Relaxed surfaces of TiSn4O10 (P-421m)

Miller indices refer to the conventional cell with roughly a = 4.7 Å, c = 15.7 Å. A slab's termination, or an adsorbate's site, needn't be the most stable one. Unless it was free, the lattice is the bulk crystal's, which may come from another functional.

A (110) slab (80 O, 32 Sn and 8 Ti atoms), relaxed in r2SCAN:
120
Lattice="6.6827 0 0 0 15.7915 0 0 0 27.3811" pbc="T T F"
O 1.671 3.896 7.244
O 1.671 7.104 7.229
O 1.671 0.677 7.33
O 1.671 10.318 7.258
O 1.671 13.546 7.295
Ti 1.671 14.991 8.319
Sn 1.671 5.507 8.397
Sn 1.671 8.697 8.401
Sn 1.671 2.336 8.452
O 3.771 5.487 8.515
O 6.253 5.487 8.515
O 3.772 8.696 8.51
O 6.252 8.696 8.51
Sn 1.671 11.883 8.465
O 3.769 11.903 8.512
O 6.255 11.903 8.512
O 3.751 15.086 8.546
O 6.273 15.086 8.546
O 3.785 2.26 8.55
O 6.239 2.26 8.55
Sn 5.012 3.87 8.803
Sn 5.012 7.088 8.803
Sn 5.012 10.301 8.798
Ti 5.012 0.737 8.924
Sn 5.012 13.511 8.856
O 1.671 13.461 9.846
O 1.671 3.913 9.875
O 1.671 7.098 9.856
O 1.671 10.282 9.882
O 1.671 0.792 9.95
O 5.012 0.733 10.705
O 5.012 3.895 10.795
O 5.012 7.095 10.79
O 5.012 10.299 10.786
O 5.012 13.5 10.831
Ti 1.671 0.743 11.743
Sn 1.671 3.872 11.897
Sn 1.671 7.088 11.88
Sn 1.671 10.299 11.903
Sn 1.671 13.515 11.852
O 0.381 2.25 12.003
O 2.961 2.25 12.003
O 0.364 5.486 11.994
O 2.977 5.486 11.994
O 0.364 8.694 11.996
O 2.978 8.694 11.996
O 0.366 11.907 12.021
O 2.975 11.907 12.021
O 0.329 15.1 11.965
O 3.013 15.1 11.965
Sn 5.012 2.297 12.132
Sn 5.012 5.495 12.139
Sn 5.012 8.696 12.134
Sn 5.012 11.908 12.129
Ti 5.012 15.03 12.232
O 5.012 0.674 13.352
O 5.012 3.89 13.406
O 5.012 7.096 13.408
O 5.012 10.303 13.397
O 5.012 13.553 13.398
O 1.671 0.674 14.029
O 1.671 3.89 13.975
O 1.671 7.096 13.973
O 1.671 10.303 13.984
O 1.671 13.553 13.983
Ti 1.671 15.03 15.149
Sn 1.671 2.297 15.249
Sn 1.671 5.495 15.243
Sn 1.671 8.696 15.247
Sn 1.671 11.908 15.252
O 3.722 2.25 15.378
O 6.302 2.25 15.378
O 3.705 5.486 15.387
O 6.319 5.486 15.387
O 3.705 8.694 15.386
O 6.319 8.694 15.386
O 3.707 11.907 15.36
O 6.317 11.907 15.36
O 3.67 15.1 15.416
O 6.354 15.1 15.416
Sn 5.012 3.872 15.484
Sn 5.012 7.088 15.501
Sn 5.012 10.299 15.478
Sn 5.012 13.515 15.529
Ti 5.012 0.743 15.638
O 1.671 3.895 16.586
O 1.671 7.095 16.591
O 1.671 10.299 16.595
O 1.671 13.5 16.55
O 1.671 0.733 16.676
O 5.012 0.792 17.431
O 5.012 3.913 17.506
O 5.012 7.098 17.525
O 5.012 10.282 17.499
O 5.012 13.461 17.535
Ti 1.671 0.737 18.457
Sn 1.671 13.511 18.525
Sn 1.671 3.87 18.579
Sn 1.671 7.088 18.578
Sn 1.671 10.301 18.583
O 0.443 2.26 18.831
O 2.898 2.26 18.831
O 0.41 15.086 18.835
O 2.932 15.086 18.835
Sn 5.012 2.336 18.929
O 0.43 5.487 18.866
O 2.911 5.487 18.866
O 0.43 8.696 18.871
O 2.911 8.696 18.871
O 0.428 11.903 18.869
O 2.914 11.903 18.869
Sn 5.012 11.883 18.916
Sn 5.012 5.507 18.984
Sn 5.012 8.697 18.98
Ti 5.012 14.991 19.062
O 5.012 0.677 20.051
O 5.012 3.896 20.137
O 5.012 10.318 20.123
O 5.012 13.546 20.086
O 5.012 7.104 20.152

A (100) slab (60 O, 24 Sn and 6 Ti atoms), relaxed in r2SCAN:
90
Lattice="4.7254 0 0 0 15.7915 0 0 0 28.3923" pbc="T T F"
O 4.028 3.893 7.223
O 4.025 7.11 7.181
O 4.05 10.33 7.201
O 4.101 0.684 7.307
O 3.979 13.549 7.348
Sn 4.631 5.513 8.223
Sn 4.637 8.705 8.217
Sn 4.631 2.332 8.321
Sn 4.658 11.892 8.287
Ti 4.472 15.005 8.294
O 1.018 3.925 9.114
O 1.025 7.102 9.067
O 1.03 10.278 9.096
O 1.01 13.479 9.08
O 1.031 0.783 9.18
O 3.314 8.697 9.746
O 3.277 15.091 9.711
O 3.276 2.275 9.802
O 3.31 5.499 9.751
O 3.309 11.893 9.782
Ti 2.188 0.764 10.631
Sn 2.338 7.095 10.629
Sn 2.342 10.292 10.649
Sn 2.307 13.5 10.639
Sn 2.344 3.893 10.653
O 1.404 5.497 11.545
O 1.404 8.691 11.539
O 1.391 11.894 11.545
O 1.366 15.103 11.54
O 1.403 2.268 11.554
O 3.75 0.688 12.098
O 3.763 3.893 12.117
O 3.769 7.098 12.099
O 3.767 10.305 12.113
O 3.764 13.545 12.11
Sn 4.668 2.282 13.036
Sn 4.698 5.497 13.015
Sn 4.698 8.701 13.01
Sn 4.697 11.921 13.016
Ti 4.596 15.072 13.009
O 0.912 0.694 13.949
O 0.894 3.885 13.924
O 0.899 7.098 13.922
O 0.899 10.303 13.919
O 0.874 13.544 13.892
O 3.274 15.098 14.443
O 3.236 2.248 14.5
O 3.262 5.488 14.473
O 3.262 8.693 14.471
O 3.257 11.907 14.468
Ti 2.233 0.72 15.383
Sn 2.334 3.871 15.377
Sn 2.335 7.091 15.382
Sn 2.336 10.295 15.378
Sn 2.306 13.51 15.356
O 1.401 2.246 16.282
O 1.404 5.487 16.28
O 1.407 8.694 16.293
O 1.401 11.899 16.276
O 1.387 15.103 16.294
O 3.754 3.898 16.847
O 3.767 10.294 16.847
O 3.765 13.523 16.838
O 3.728 0.688 16.852
O 3.766 7.1 16.853
Sn 4.704 5.5 17.743
Sn 4.706 11.898 17.74
Sn 4.669 2.292 17.754
Sn 4.701 8.696 17.764
Ti 4.55 15.027 17.761
O 0.947 3.899 18.61
O 0.951 7.094 18.646
O 0.948 10.293 18.641
O 0.914 13.516 18.59
O 0.914 0.7 18.682
O 3.394 15.008 19.212
O 3.372 2.313 19.313
O 3.393 5.513 19.297
O 3.388 8.69 19.325
O 3.38 11.866 19.278
Ti 2.109 0.787 20.099
Sn 2.295 3.899 20.105
Sn 2.268 13.46 20.072
Sn 2.274 7.086 20.175
Sn 2.268 10.278 20.17
O 1.616 2.242 21.044
O 1.738 15.107 21.085
O 1.687 5.462 21.192
O 1.662 8.681 21.211
O 1.666 11.899 21.169

A (201) slab (100 O, 40 Sn and 10 Ti atoms), relaxed in r2SCAN:
150
Lattice="4.7254 0 0 0 31.9345 0 0 0 27.9596" pbc="T T F"
O 2.963 8.107 7.24
O 3.059 11.328 7.731
O 4.159 28.755 8.04
Sn 2.258 6.553 8.234
O 1.274 4.92 8.267
O 2.967 14.435 8.3
O 4.162 31.7 8.386
Sn 2.457 9.618 8.51
O 3.967 2.897 8.838
O 3.085 17.273 8.793
O 1.137 25.538 8.957
Sn 0.169 27.179 8.982
Sn 2.426 12.685 9.072
O 2.984 20.409 9.062
O 1.266 8.032 9.164
Ti 4.567 30.155 9.204
O 3.779 6.193 9.463
Ti 2.58 15.722 9.521
O 3.161 23.531 9.526
Sn 4.703 1.241 9.634
O 1.309 10.998 9.595
Sn 0.083 4.381 9.878
O 1.139 28.69 9.861
O 3.738 9.316 10.027
Sn 2.382 18.756 9.973
O 1.284 14.053 10.139
O 3.347 26.818 10.162
Sn 2.419 21.872 10.3
O 1.111 31.528 10.25
O 3.78 12.47 10.538
O 1.309 17.073 10.516
O 1.101 2.691 10.621
Sn 2.313 25.001 10.574
O 3.374 29.996 10.595
Sn 0 7.595 10.679
O 3.771 15.413 10.921
O 1.281 20.21 10.978
O 3.37 0.956 11.107
O 1.026 5.856 11.1
Sn 0.002 10.754 11.148
O 1.283 23.319 11.315
Sn 2.408 28.253 11.343
O 3.411 4.206 11.488
O 3.732 18.544 11.458
Ti 0.124 13.844 11.58
Ti 2.305 31.301 11.706
O 0.937 9.036 11.802
O 3.709 21.652 11.84
O 1.365 26.518 11.761
Sn 2.441 2.48 12.114
O 3.306 7.361 12.078
Sn 0.018 16.858 12.075
O 3.705 24.865 12.172
O 0.942 12.213 12.26
O 1.455 29.741 12.427
Sn 4.712 20.004 12.546
Sn 2.397 5.609 12.638
O 3.303 10.513 12.589
O 0.986 15.132 12.694
O 3.836 28.087 12.73
O 1.486 0.735 12.796
Sn 4.674 23.162 12.851
O 3.33 13.672 13.019
O 3.811 30.99 13.119
Sn 2.377 8.79 13.25
O 0.952 18.296 13.197
O 1.464 3.902 13.274
Sn 4.717 26.311 13.277
O 3.316 16.598 13.549
O 3.818 2.234 13.594
O 0.924 21.475 13.6
Sn 2.384 11.969 13.728
O 1.432 7.047 13.812
O 0.928 24.617 13.945
Ti 0.067 29.484 13.852
O 3.29 19.789 14.015
O 3.795 5.424 14.147
Ti 2.43 14.921 14.108
Sn 0.021 0.502 14.232
O 1.455 10.237 14.365
O 3.287 22.93 14.36
O 0.954 27.807 14.411
Sn 0.014 3.681 14.71
O 3.827 8.569 14.686
Sn 2.354 18.094 14.683
O 1.449 13.416 14.84
O 3.315 26.109 14.763
O 0.968 30.734 14.941
Sn 2.311 21.244 15.108
O 3.848 11.736 15.163
O 1.473 16.319 15.229
Sn 0.035 6.862 15.322
O 3.348 29.274 15.265
O 0.94 1.958 15.371
Sn 2.35 24.401 15.414
O 3.818 14.665 15.532
O 3.304 0.258 15.7
Sn 0.078 9.992 15.845
O 1.342 19.541 15.788
O 0.944 5.11 15.881
Sn 2.381 27.548 15.885
O 1.346 22.754 16.12
O 3.3 3.435 16.158
O 3.727 17.887 16.198
Ti 4.667 13.104 16.254
Ti 2.487 30.562 16.38
O 1.048 8.265 16.472
O 1.369 25.862 16.502
Sn 0.045 16.152 16.616
O 3.645 21.087 16.645
Sn 2.364 1.717 16.811
O 3.389 6.616 16.859
O 1.007 11.515 16.853
O 3.643 24.196 16.982
O 1.408 28.993 17.039
Sn 2.363 4.876 17.281
O 3.464 9.78 17.338
O 1.417 0.001 17.422
O 1.011 14.41 17.364
Sn 4.675 19.404 17.386
O 3.672 27.333 17.443
O 3.473 12.878 17.71
Sn 0.057 22.533 17.659
O 0.984 17.587 17.797
O 3.647 30.352 17.821
O 1.376 3.155 17.932
Sn 0.02 25.649 17.987
Sn 2.445 8.09 18.082
O 3.501 15.716 18.098
Sn 2.341 11.23 18.326
O 3.671 1.473 18.365
O 0.798 20.874 18.434
Ti 0.217 28.683 18.439
O 1.416 6.278 18.496
O 3.629 4.439 18.796
Ti 2.205 14.25 18.756
O 0.621 23.997 18.898
Sn 0.064 31.72 18.887
Sn 2.532 17.226 18.977
O 3.5 18.867 19.003
O 1.604 9.574 19.122
O 0.722 27.133 19.167
Sn 0.094 2.853 19.45
O 1.8 12.706 19.574
Sn 4.621 5.918 19.726
O 3.637 7.551 19.693
O 0.604 29.971 19.659
O 1.796 15.651 19.92
O 0.696 1.144 20.229
O 0.6 4.364 20.719

A (210) slab (100 O, 40 Sn and 10 Ti atoms), relaxed in r2SCAN with the first 60 atoms held:
150
Lattice="10.5663 0 0 0 15.7915 0 0 0 25.8901" pbc="T T F"
Ti 9.51 0.728 10.94
Sn 9.51 3.867 10.94
Sn 9.51 7.088 10.94
Sn 9.51 10.305 10.94
Sn 9.51 13.518 10.94
O 0.853 0.686 11.577
O 0.883 3.877 11.586
O 0.883 7.093 11.587
O 0.883 10.311 11.587
O 0.902 13.55 11.593
O 5.687 2.242 11.842
O 5.693 5.48 11.823
O 5.693 8.698 11.823
O 5.693 11.915 11.823
O 5.703 15.105 11.793
Sn 2.113 2.274 11.997
Sn 2.113 5.487 11.997
Sn 2.113 8.703 11.997
Sn 2.113 11.924 11.997
Ti 2.113 15.063 11.997
O 9.106 2.242 12.152
O 9.1 5.48 12.17
O 9.1 8.698 12.17
O 9.099 11.915 12.171
O 9.09 15.105 12.2
O 3.374 0.686 12.417
O 3.344 3.877 12.407
O 3.343 7.093 12.407
O 3.343 10.311 12.407
O 3.325 13.55 12.401
Ti 5.283 0.728 13.053
Sn 5.283 3.867 13.053
Sn 5.283 7.088 13.053
Sn 5.283 10.305 13.053
Sn 5.283 13.518 13.053
O 7.193 0.686 13.69
O 7.222 3.877 13.7
O 7.223 7.093 13.7
O 7.223 10.311 13.7
O 7.241 13.55 13.706
O 1.467 5.48 13.936
O 1.467 8.698 13.936
O 1.467 11.915 13.936
O 1.477 15.105 13.906
O 1.461 2.242 13.955
Sn 8.453 2.274 14.11
Sn 8.453 5.487 14.11
Sn 8.453 8.703 14.11
Sn 8.453 11.924 14.11
Ti 8.453 15.063 14.11
O 4.879 2.242 14.265
O 4.873 5.48 14.283
O 4.873 8.698 14.283
O 4.873 11.915 14.284
O 4.863 15.105 14.314
O 9.713 0.686 14.53
O 9.684 3.877 14.52
O 9.683 7.093 14.52
O 9.683 10.311 14.52
O 9.665 13.55 14.514
O 9.385 3.881 7.128
O 9.348 7.103 7.117
O 9.382 10.325 7.109
O 9.432 0.684 7.171
O 9.388 13.548 7.238
O 3.633 5.468 7.611
O 3.639 8.695 7.573
O 3.631 11.932 7.627
O 3.566 2.24 7.656
Sn 10.404 5.505 7.735
Sn 10.404 8.7 7.73
O 3.555 15.114 7.665
Sn 10.467 2.32 7.783
Sn 10.458 11.89 7.761
Ti 10.277 15.015 7.813
O 1.202 0.756 8.022
O 1.168 7.098 8.025
O 1.186 10.272 8.049
O 1.15 13.488 8.021
O 1.187 3.929 8.075
Ti 3.054 0.781 8.559
Sn 3.146 7.097 8.641
Sn 3.165 10.295 8.647
Sn 3.144 3.898 8.728
Sn 3.076 13.488 8.736
O 5.252 0.69 9.327
O 5.249 3.864 9.297
O 5.239 7.098 9.281
O 5.255 10.323 9.29
O 5.243 13.555 9.389
O 9.849 2.248 9.731
O 9.847 5.486 9.697
O 9.845 8.696 9.693
O 9.862 11.903 9.705
O 9.858 15.1 9.668
Sn 6.331 2.278 9.94
Sn 6.278 5.491 9.908
Sn 6.284 8.703 9.91
Sn 6.322 11.924 9.919
Ti 6.178 15.056 9.993
O 2.809 2.315 10.085
O 2.825 5.514 10.089
O 2.825 8.696 10.069
O 2.796 11.877 10.09
O 7.61 0.702 10.187
O 7.585 3.902 10.192
O 7.573 7.093 10.184
O 7.585 10.296 10.188
O 7.576 13.523 10.181
O 2.749 15.024 10.16
Sn 1.029 3.874 15.221
Sn 1.02 13.51 15.194
Ti 0.917 0.751 15.35
Sn 1.008 7.09 15.284
Sn 1.012 10.306 15.286
O 3.065 0.695 16.028
O 7.778 2.31 16.042
O 3.049 3.883 16.028
O 7.73 5.517 16.024
O 3.055 7.101 16.032
O 3.066 10.314 16.034
O 7.714 11.863 16.006
O 3.099 13.544 15.954
Ti 4.189 15.04 16.03
O 7.803 15.049 15.99
O 7.753 8.693 16.053
Sn 4.292 2.302 16.168
Sn 4.269 5.498 16.182
Sn 4.285 8.701 16.189
Sn 4.303 11.905 16.194
O 0.694 2.236 16.366
O 0.709 5.462 16.417
O 0.703 8.699 16.441
O 0.718 11.938 16.411
O 0.703 15.1 16.399
O 5.389 0.723 16.896
O 5.407 3.915 16.897
O 5.406 7.094 16.931
O 5.415 10.283 16.935
O 5.372 13.508 16.866
Sn 7.442 3.895 17.328
Sn 7.396 13.488 17.286
Ti 7.242 0.768 17.414
Sn 7.441 7.092 17.404
Sn 7.447 10.29 17.406
O 7.35 2.236 18.465
O 7.495 11.926 18.541
O 7.398 15.118 18.468
O 7.517 5.462 18.563
O 7.492 8.688 18.599
